Relaxed structures: P-6m2 WC(11-20) on Pmn21 Ag3PS4(010)

7 cells of WC(11-20) on 2 of Ag3PS4(010), with [1-10-2] along [100]; the film is strained by +0.5% and −2.2% in the plane and +0.5% along its normal. The learned potential PET-MAD placed the film on the substrate, for up to three pairs of terminations. DFT then relaxed up to 6 Å on each side of the interface, with the rest of the substrate held and the rest of the film rigid, and the same atoms of each slab alone.

The interface (48 Ag, 56 C, 16 P, 64 S and 56 W atoms), relaxed in r2SCAN+rVV10:
240
Lattice="0 7.5571 0 -12.9774 0 0 0 0 51.2" pbc="T T F"
S -6.92 2.116 6.683
S -0.432 2.116 6.683
S -6.921 5.45 6.69
S -0.432 5.45 6.69
Ag -9.123 1.743 7.661
Ag -2.635 1.743 7.661
P -12.803 3.782 7.726
S -10.75 3.775 7.726
P -6.315 3.782 7.726
S -4.261 3.775 7.726
Ag -9.127 5.804 7.672
Ag -2.638 5.804 7.672
Ag -6.659 0.006 8.144
Ag -0.17 0.006 8.144
S -10.489 0 8.734
S -4 0 8.734
S -7.201 3.778 9.619
S -0.712 3.778 9.619
Ag -9.858 3.776 10.12
Ag -3.369 3.776 10.12
P -9.559 0 10.58
P -3.07 0 10.58
S -7.51 7.554 10.559
S -1.022 7.554 10.559
Ag -12.65 2.185 11.231
Ag -6.161 2.185 11.231
Ag -12.65 5.371 11.232
Ag -6.161 5.371 11.232
S -10.201 1.675 11.589
S -3.712 1.675 11.589
S -10.201 5.882 11.589
S -3.712 5.882 11.589
S -6.957 2.103 13.718
S -0.468 2.103 13.718
S -6.957 5.454 13.718
S -0.468 5.454 13.718
Ag -9.396 1.687 14.036
Ag -2.907 1.687 14.036
Ag -9.396 5.87 14.036
Ag -2.907 5.87 14.036
P -12.811 3.778 14.742
P -6.322 3.778 14.742
S -10.771 3.778 14.76
S -4.282 3.778 14.76
Ag -6.51 0 15.078
Ag -0.021 0 15.078
S -10.432 0 15.558
S -3.943 0 15.558
S -7.188 3.778 16.604
S -0.699 3.778 16.604
Ag -9.754 3.778 17.084
Ag -3.265 3.778 17.084
P -9.566 0 17.419
S -7.527 0 17.402
P -3.078 0 17.419
S -1.038 0 17.402
Ag -12.64 2.092 18.126
Ag -6.152 2.092 18.126
Ag -12.64 5.465 18.126
Ag -6.152 5.465 18.126
S -10.201 1.675 18.444
S -3.712 1.675 18.444
S -10.201 5.882 18.444
S -3.712 5.882 18.444
S -6.957 2.103 20.572
S -0.468 2.103 20.572
S -6.957 5.454 20.572
S -0.468 5.454 20.572
Ag -9.396 1.687 20.891
Ag -2.907 1.687 20.891
Ag -9.396 5.87 20.891
Ag -2.907 5.87 20.891
P -12.811 3.778 21.597
S -10.771 3.778 21.614
P -6.322 3.778 21.597
S -4.282 3.778 21.614
Ag -6.51 0 21.933
Ag -0.021 0 21.933
S -10.432 0 22.412
S -3.943 0 22.412
S -7.188 3.778 23.459
S -0.699 3.778 23.459
Ag -9.754 3.778 23.938
Ag -3.265 3.778 23.938
P -9.566 0 24.274
S -7.527 0 24.257
P -3.078 0 24.274
S -1.038 0 24.257
Ag -12.64 2.092 24.981
Ag -6.152 2.092 24.981
Ag -12.64 5.465 24.981
Ag -6.152 5.465 24.981
S -10.201 1.675 25.299
S -3.712 1.675 25.299
S -10.201 5.882 25.299
S -3.712 5.882 25.299
S -6.957 2.103 27.427
S -0.468 2.103 27.427
S -6.957 5.454 27.427
S -0.468 5.454 27.427
Ag -9.619 1.436 27.711
Ag -9.582 6.029 27.741
Ag -2.945 1.585 27.824
Ag -3.029 6.145 27.801
P -6.316 3.773 28.349
S -4.226 3.864 28.282
Ag -12.107 7.546 28.263
P -12.682 3.777 28.418
S -10.664 3.785 28.458
S -4.785 0.231 29.092
Ag -7.354 7.381 29.289
S -9.872 7.531 29.75
Ag -2.938 3.43 30.252
S -0.45 3.618 30.323
S -7.104 4.003 30.283
Ag -8.785 2.118 30.449
S -1.911 7.422 30.603
P -3.879 7.067 30.761
Ag -4.968 5.132 31.918
Ag -12.154 4.069 32.331
Ag -6.574 2.774 32.351
S -4.635 1.096 32.49
S -10.113 2.482 32.621
P -10.394 6.251 32.63
S -12.181 0.056 32.669
S -2.883 3.588 32.727
Ag -1.777 6.28 32.825
S -6.985 6.594 32.786
W -3.175 1.766 34.349
W -10.563 0.715 34.377
W -1.27 3.939 34.444
W -6.871 4.958 34.444
C -10.316 6.142 34.441
W -5.061 7.164 34.373
W -8.674 2.825 34.452
C -6.625 2.901 34.528
C -12.2 4.005 34.534
W -12.444 6.043 34.471
C -2.93 7.201 34.519
C -8.491 0.803 34.629
C -1.105 1.869 34.598
C -4.853 5.101 34.602
W -1.331 0.171 35.846
C -4.692 1.214 35.813
W -12.448 2.321 35.85
C -12.116 0.168 35.852
W -6.871 1.231 35.867
C -10.283 2.324 35.856
W -5.013 3.39 35.852
C -2.866 3.393 35.852
W -10.583 4.469 35.852
C -8.413 4.47 35.863
W -3.193 5.573 35.856
C -1.015 5.553 35.89
C -6.575 6.634 35.877
W -8.732 6.653 35.864
W -10.588 0.699 37.32
C -8.422 0.69 37.337
W -3.172 1.775 37.319
C -1.008 1.768 37.325
W -8.728 2.857 37.335
C -6.557 2.852 37.33
C -12.12 3.932 37.321
W -1.317 3.936 37.329
W -6.877 5.011 37.337
C -4.707 5.012 37.327
W -12.437 6.1 37.326
C -10.266 6.091 37.315
W -5.019 7.172 37.327
C -2.856 7.174 37.331
C -12.126 0.156 38.787
W -1.314 0.158 38.776
W -6.872 1.236 38.781
C -4.707 1.233 38.784
W -12.436 2.316 38.776
C -10.272 2.313 38.789
W -5.02 3.393 38.775
C -2.857 3.392 38.788
W -10.585 4.476 38.774
C -8.42 4.472 38.789
W -3.168 5.555 38.778
C -1.001 5.552 38.789
W -8.729 6.635 38.776
C -6.562 6.631 38.791
W -10.583 0.697 40.245
C -8.414 0.689 40.24
W -3.167 1.777 40.245
C -0.999 1.769 40.24
C -6.561 2.848 40.24
W -8.729 2.856 40.245
C -12.122 3.928 40.24
W -1.313 3.936 40.245
W -6.875 5.015 40.245
C -4.707 5.007 40.24
W -12.437 6.095 40.245
C -10.268 6.087 40.24
W -5.021 7.175 40.245
C -2.853 7.166 40.24
C -12.123 0.151 41.699
W -1.32 0.161 41.695
W -6.881 1.241 41.695
C -4.708 1.23 41.699
W -12.443 2.321 41.695
C -10.269 2.31 41.699
W -5.027 3.4 41.695
C -2.854 3.389 41.699
W -10.589 4.48 41.695
C -8.415 4.469 41.699
C -1 5.548 41.699
W -3.174 5.559 41.695
W -8.735 6.639 41.695
C -6.561 6.628 41.699
W -10.588 0.7 43.201
C -8.421 0.692 43.172
W -3.172 1.78 43.201
C -1.006 1.772 43.172
W -8.734 2.859 43.201
C -6.568 2.852 43.172
C -12.129 3.931 43.172
W -1.318 3.939 43.201
W -6.88 5.019 43.201
C -4.714 5.011 43.172
W -12.441 6.098 43.201
C -10.275 6.09 43.172
W -5.026 7.178 43.201
C -2.86 7.17 43.172
W -1.256 0.1 44.522
C -12.21 0.228 44.482
W -6.817 1.18 44.522
C -4.795 1.308 44.482
W -12.379 2.259 44.522
C -10.356 2.387 44.482
W -4.963 3.339 44.522
C -2.941 3.467 44.482
W -10.525 4.418 44.522
C -8.502 4.547 44.482
W -3.11 5.498 44.522
C -1.087 5.626 44.482
W -8.671 6.578 44.522
C -6.649 6.706 44.482

The strained slab of P-6m2 WC(11-20) alone (56 C and 56 W atoms), relaxed in r2SCAN+rVV10:
112
Lattice="0 7.5571 0 -12.9774 0 0 0 0 23.04" pbc="T T F"
W -10.553 0.664 6.502
C -8.529 0.797 6.549
W -3.138 1.744 6.502
C -1.113 1.877 6.549
W -8.699 2.823 6.501
C -6.675 2.957 6.549
W -1.284 3.903 6.502
C -12.237 4.036 6.549
W -6.845 4.982 6.502
C -4.821 5.116 6.549
W -12.407 6.062 6.502
C -10.383 6.195 6.549
W -4.991 7.142 6.502
C -2.967 7.275 6.549
C -12.159 0.187 7.868
W -1.34 0.183 7.867
W -6.902 1.262 7.868
C -4.743 1.266 7.868
W -12.464 2.342 7.867
C -10.305 2.346 7.868
W -5.048 3.422 7.867
C -2.889 3.425 7.868
W -10.61 4.501 7.868
C -8.451 4.505 7.868
W -3.194 5.581 7.868
C -1.035 5.585 7.868
W -8.756 6.66 7.868
C -6.597 6.664 7.868
W -10.606 0.72 9.34
C -8.437 0.715 9.339
W -3.191 1.799 9.34
C -1.022 1.795 9.339
W -8.752 2.879 9.34
C -6.583 2.875 9.339
C -12.145 3.954 9.339
W -1.337 3.958 9.34
W -6.899 5.038 9.34
C -4.729 5.034 9.339
W -12.46 6.118 9.34
C -10.291 6.113 9.339
W -5.045 7.197 9.34
C -2.876 7.193 9.339
C -12.145 0.174 10.8
W -1.333 0.177 10.791
W -6.895 1.257 10.791
C -4.729 1.254 10.8
W -12.457 2.337 10.791
C -10.291 2.333 10.8
W -5.041 3.416 10.791
C -2.875 3.413 10.8
W -10.603 4.496 10.791
C -8.437 4.493 10.8
W -3.187 5.575 10.791
C -1.021 5.572 10.8
W -8.749 6.655 10.791
C -6.583 6.652 10.8
W -10.603 0.719 12.257
C -8.434 0.71 12.253
W -3.187 1.798 12.257
C -1.019 1.79 12.253
W -8.749 2.878 12.257
C -6.581 2.87 12.253
C -12.142 3.949 12.253
W -1.333 3.957 12.257
W -6.895 5.037 12.257
C -4.727 5.029 12.253
W -12.457 6.116 12.257
C -10.289 6.108 12.253
W -5.041 7.196 12.257
C -2.873 7.188 12.253
C -12.143 0.172 13.711
W -1.34 0.183 13.708
W -6.901 1.262 13.708
C -4.728 1.252 13.711
W -12.463 2.342 13.708
C -10.289 2.331 13.711
W -5.048 3.422 13.708
C -2.874 3.411 13.711
W -10.609 4.501 13.708
C -8.435 4.49 13.711
W -3.194 5.581 13.708
C -1.02 5.57 13.711
C -6.582 6.65 13.711
W -8.755 6.66 13.708
W -10.608 0.722 15.213
C -8.442 0.714 15.184
W -3.192 1.801 15.213
C -1.026 1.794 15.184
W -8.754 2.881 15.213
C -6.588 2.873 15.184
C -12.149 3.953 15.184
W -1.338 3.96 15.213
W -6.9 5.04 15.213
C -4.734 5.032 15.184
W -12.461 6.12 15.213
C -10.296 6.112 15.184
W -5.046 7.199 15.213
C -2.88 7.191 15.184
W -1.276 0.122 16.535
C -12.23 0.25 16.494
W -6.838 1.201 16.535
C -4.815 1.329 16.494
W -12.399 2.281 16.535
C -10.377 2.409 16.494
W -4.984 3.36 16.535
C -2.961 3.489 16.494
W -10.545 4.44 16.535
C -8.523 4.568 16.494
W -3.13 5.519 16.535
C -1.107 5.648 16.494
W -8.691 6.599 16.535
C -6.669 6.727 16.494
